Relaxed structures: Pmmn Cu3Al(001) on Fm-3m TiC(100)

3 cells of Cu3Al(001) on 7 of TiC(100), with [1-10] along [01-3]; the film is strained by +3.8% and −1.2% in the plane and −0.8% along its normal. The learned potential PET-MAD placed the film on the substrate, for up to three pairs of terminations. DFT then relaxed up to 6 Å on each side of the interface, with the rest of the substrate held and the rest of the film rigid, and the same atoms of each slab alone.

The strained slab of Pmmn Cu3Al(001) alone (18 Al and 54 Cu atoms), relaxed in r2SCAN+rVV10:
72
Lattice="3.0589 6.1178 0 -9.1767 3.0589 0 0 0 25.6" pbc="T T F"
Cu -3.318 2.713 7.035
Cu 0.761 3.733 7.035
Cu -7.888 4.214 7.035
Cu -3.81 5.234 7.035
Cu 0.269 6.253 7.035
Cu -4.338 7.811 7.035
Al -1.014 1.935 7.542
Al -6.113 6.013 7.542
Al -2.034 7.033 7.542
Cu -5.603 3.464 7.604
Cu -1.524 4.484 7.604
Cu 2.554 5.504 7.604
Cu -3.053 1.424 9.182
Cu 1.026 2.444 9.182
Al -7.641 2.954 9.159
Al -3.562 3.974 9.159
Al 0.516 4.993 9.159
Cu -4.072 6.523 9.183
Cu -0.76 0.664 9.858
Cu -5.344 2.186 9.858
Cu -1.266 3.205 9.858
Cu -5.859 4.743 9.858
Cu -1.78 5.762 9.858
Cu -6.364 7.284 9.858
Cu -3.304 2.696 11.335
Cu 0.774 3.716 11.335
Cu -7.898 4.232 11.335
Cu -3.82 5.251 11.335
Cu 0.259 6.271 11.335
Cu -4.324 7.794 11.335
Al -1.013 1.935 12.07
Cu -5.601 3.464 12.059
Cu -1.522 4.484 12.059
Cu 2.556 5.504 12.059
Al -6.111 6.013 12.07
Al -2.032 7.033 12.07
Cu -3.052 1.424 13.544
Cu 1.027 2.444 13.544
Al -7.64 2.954 13.533
Al -3.561 3.973 13.533
Al 0.517 4.993 13.533
Cu -4.071 6.523 13.544
Cu -0.755 0.658 14.247
Cu -5.348 2.19 14.245
Cu -1.27 3.21 14.245
Cu -5.853 4.736 14.247
Cu -1.775 5.756 14.247
Cu -6.368 7.288 14.245
Cu -3.309 2.71 15.729
Cu 0.769 3.73 15.729
Cu -7.894 4.218 15.729
Cu -3.815 5.238 15.729
Cu 0.264 6.258 15.729
Cu -4.329 7.808 15.729
Al -1.011 1.935 16.405
Cu -5.601 3.463 16.394
Cu -1.523 4.482 16.394
Cu 2.555 5.502 16.394
Al -6.109 6.013 16.405
Al -2.031 7.033 16.405
Cu -3.053 1.424 17.95
Cu 1.026 2.444 17.95
Cu -4.072 6.522 17.95
Al -7.642 2.955 18.035
Al -3.564 3.974 18.035
Al 0.515 4.994 18.035
Cu -0.768 0.666 18.522
Cu -5.342 2.18 18.521
Cu -1.263 3.199 18.521
Cu -5.866 4.744 18.522
Cu -1.788 5.764 18.522
Cu -6.361 7.278 18.521

The interface (18 Al, 42 C, 54 Cu and 42 Ti atoms), relaxed in r2SCAN+rVV10:
156
Lattice="3.0589 6.1178 0 -9.1767 3.0589 0 0 0 38.4" pbc="T T F"
C -0.001 0 7.02
C -6.119 3.059 7.02
C -3.06 3.059 7.02
C -0.001 3.059 7.02
C -6.119 6.118 7.02
C -3.06 6.118 7.02
C -0.001 6.118 7.02
Ti -4.59 1.53 7.121
Ti -1.531 1.53 7.121
Ti -7.649 4.589 7.121
Ti -4.59 4.589 7.121
Ti -1.531 4.589 7.121
Ti 1.528 4.589 7.121
Ti -4.59 7.648 7.121
Ti -0.001 0.002 9.21
C -1.531 1.529 9.193
Ti -6.119 3.061 9.21
Ti -3.06 3.061 9.21
Ti -0.001 3.061 9.21
C -7.649 4.588 9.193
C -4.59 4.588 9.193
C -1.531 4.588 9.193
C 1.528 4.588 9.193
Ti -6.119 6.12 9.21
Ti -3.06 6.12 9.21
Ti -0.001 6.12 9.21
C -4.59 7.647 9.193
C -1.531 7.647 9.193
C -6.118 3.058 11.346
C -3.059 3.058 11.346
C 0 3.058 11.346
C -6.118 6.117 11.346
C -3.059 6.117 11.346
C 0 6.117 11.346
C 3.058 6.117 11.346
Ti -4.589 1.532 11.354
Ti -1.53 1.532 11.354
Ti -7.648 4.591 11.354
Ti -4.589 4.591 11.354
Ti -1.53 4.591 11.354
Ti 1.528 4.591 11.354
Ti -4.589 7.649 11.354
C -4.587 1.536 13.514
C -1.53 1.527 13.522
Ti -9.174 3.061 13.508
Ti -6.121 3.068 13.501
Ti -3.058 3.061 13.497
Ti 0.003 3.054 13.502
C -7.647 4.591 13.519
C -4.588 4.596 13.523
C -1.53 4.586 13.514
C 1.529 4.584 13.518
Ti -6.12 6.12 13.507
Ti -3.061 6.125 13.493
Ti 0.003 6.115 13.494
C -4.588 7.656 13.518
Ti -1.533 1.519 15.64
Ti -4.582 1.551 15.62
Ti -4.583 4.605 15.637
Ti -1.534 4.573 15.621
Ti -4.593 7.667 15.649
C -0.014 3.043 15.694
C -6.102 3.082 15.693
C -3.059 3.062 15.698
Ti -7.647 4.592 15.666
Ti 1.536 4.576 15.65
C -6.11 6.126 15.702
C -3.052 6.13 15.651
C -0.006 6.112 15.651
C 3.053 6.117 15.702
Ti -0.037 6.076 17.667
Ti -3.019 6.169 17.665
Ti -0.027 3.033 17.764
Ti -6.088 3.095 17.759
Ti -3.058 3.062 17.791
C -7.644 4.595 17.836
C 1.506 4.558 17.817
Ti -6.091 6.14 17.805
Ti 3.037 6.105 17.806
C -4.561 7.689 17.817
C -4.587 1.536 17.853
C -1.577 1.48 17.913
C -4.539 4.648 17.928
C -1.529 4.589 17.854
Cu 1.197 4.37 19.747
Cu -4.242 7.903 19.744
Al -7.642 4.609 19.831
Al -2.098 0.848 19.895
Cu -1.385 4.858 19.864
Al -3.992 5.312 19.914
Cu -1.675 7.381 19.863
Cu -3.072 3.063 20.379
Cu -0.591 2.593 20.619
Cu -5.507 3.557 20.582
Cu 2.952 5.909 20.715
Cu -5.984 6.386 20.707
Cu 0.794 5.338 21.968
Cu -3.764 6.948 21.954
Cu 1.299 2.84 22.101
Cu -7.352 3.321 22.095
Cu -2.706 1.73 22.204
Cu -3.29 4.447 22.194
Cu -1.481 6.153 22.575
Cu -0.45 1.078 22.802
Al -5.014 2.519 22.765
Al -1.006 3.661 22.789
Cu -5.571 5.084 22.776
Al -6.071 7.669 22.859
Cu -3.016 3.088 24.275
Cu 1.046 4.094 24.283
Al -7.596 4.616 24.282
Al -3.516 5.701 24.26
Al 0.546 6.591 24.268
Cu -4.008 8.199 24.276
Cu -0.717 2.318 25.002
Cu -5.309 3.856 25.002
Cu -1.23 4.875 25.002
Cu 2.848 5.895 25.002
Cu -5.815 6.397 25.002
Cu -1.736 7.417 25.002
Cu -2.759 1.816 26.455
Cu 1.319 2.836 26.455
Cu -7.345 3.338 26.455
Cu -3.266 4.358 26.455
Cu 0.813 5.377 26.455
Cu -3.779 6.915 26.455
Cu -0.464 1.046 27.162
Al -5.052 2.578 27.155
Al -0.974 3.597 27.155
Cu -5.562 5.125 27.162
Cu -1.483 6.145 27.162
Al -6.072 7.676 27.155
Cu -3.013 3.086 28.674
Cu 1.065 4.106 28.674
Al -7.602 4.617 28.655
Al -3.523 5.636 28.655
Al 0.555 6.656 28.655
Cu -4.033 8.184 28.674
Cu -0.719 2.323 29.327
Cu -5.308 3.85 29.327
Cu -1.23 4.869 29.327
Cu 2.849 5.889 29.327
Cu -5.817 6.401 29.327
Cu -1.738 7.421 29.327
Cu -2.756 1.806 30.883
Cu 1.323 2.826 30.883
Cu -7.347 3.342 30.882
Cu -3.268 4.362 30.882
Cu 0.81 5.381 30.882
Cu -3.775 6.905 30.883
Cu -0.463 1.046 31.441
Cu -5.561 5.125 31.441
Cu -1.483 6.144 31.441
Al -5.053 2.576 31.492
Al -0.974 3.595 31.492
Al -6.072 7.674 31.492

The strained slab of Pmmn Cu3Al(001) alone (18 Al and 54 Cu atoms), relaxed in r2SCAN+rVV10:
72
Lattice="3.0589 6.1178 0 -9.1767 3.0589 0 0 0 25.6" pbc="T T F"
Al -7.601 4.626 6.98
Al -3.522 5.646 6.98
Al 0.556 6.666 6.98
Cu -3.012 3.097 7.054
Cu 1.066 4.116 7.054
Cu -4.032 8.195 7.054
Cu -0.714 2.326 7.614
Cu -5.31 3.867 7.614
Cu -1.232 4.887 7.614
Cu 2.847 5.906 7.614
Cu -5.812 6.405 7.614
Cu -1.734 7.425 7.614
Cu -2.753 1.82 9.159
Cu 1.326 2.839 9.159
Cu -7.35 3.355 9.159
Cu -3.271 4.375 9.159
Cu 0.807 5.394 9.159
Cu -3.772 6.918 9.159
Cu -0.463 1.058 9.838
Cu -5.561 5.136 9.838
Cu -1.482 6.156 9.838
Al -5.051 2.587 9.853
Al -0.972 3.607 9.853
Al -6.071 7.686 9.853
Cu -3.012 3.098 11.339
Cu 1.067 4.117 11.339
Al -7.6 4.627 11.347
Al -3.521 5.647 11.347
Al 0.557 6.666 11.347
Cu -4.031 8.196 11.339
Cu -0.715 2.329 12.072
Cu -5.308 3.867 12.072
Cu -1.229 4.886 12.072
Cu 2.85 5.906 12.072
Cu -5.814 6.408 12.072
Cu -1.735 7.427 12.072
Cu -2.758 1.827 13.526
Cu 1.321 2.847 13.526
Cu -7.343 3.349 13.526
Cu -3.265 4.368 13.526
Cu 0.814 5.388 13.526
Cu -3.778 6.925 13.526
Cu -0.462 1.057 14.232
Al -5.051 2.588 14.226
Al -0.972 3.608 14.226
Cu -5.561 5.136 14.232
Cu -1.482 6.155 14.232
Al -6.07 7.687 14.226
Cu -3.012 3.097 15.745
Cu 1.067 4.117 15.745
Al -7.601 4.628 15.726
Al -3.522 5.647 15.726
Al 0.556 6.667 15.726
Cu -4.032 8.195 15.745
Cu -0.718 2.334 16.398
Cu -5.307 3.861 16.397
Cu -1.228 4.88 16.397
Cu 2.85 5.9 16.397
Cu -5.816 6.412 16.398
Cu -1.737 7.432 16.398
Cu -2.755 1.817 17.953
Cu 1.324 2.837 17.953
Cu -7.346 3.353 17.953
Cu -3.267 4.372 17.953
Cu 0.812 5.392 17.953
Cu -3.774 6.915 17.953
Cu -0.462 1.057 18.512
Cu -5.56 5.135 18.512
Cu -1.481 6.155 18.512
Al -5.051 2.586 18.563
Al -0.973 3.606 18.563
Al -6.071 7.685 18.563
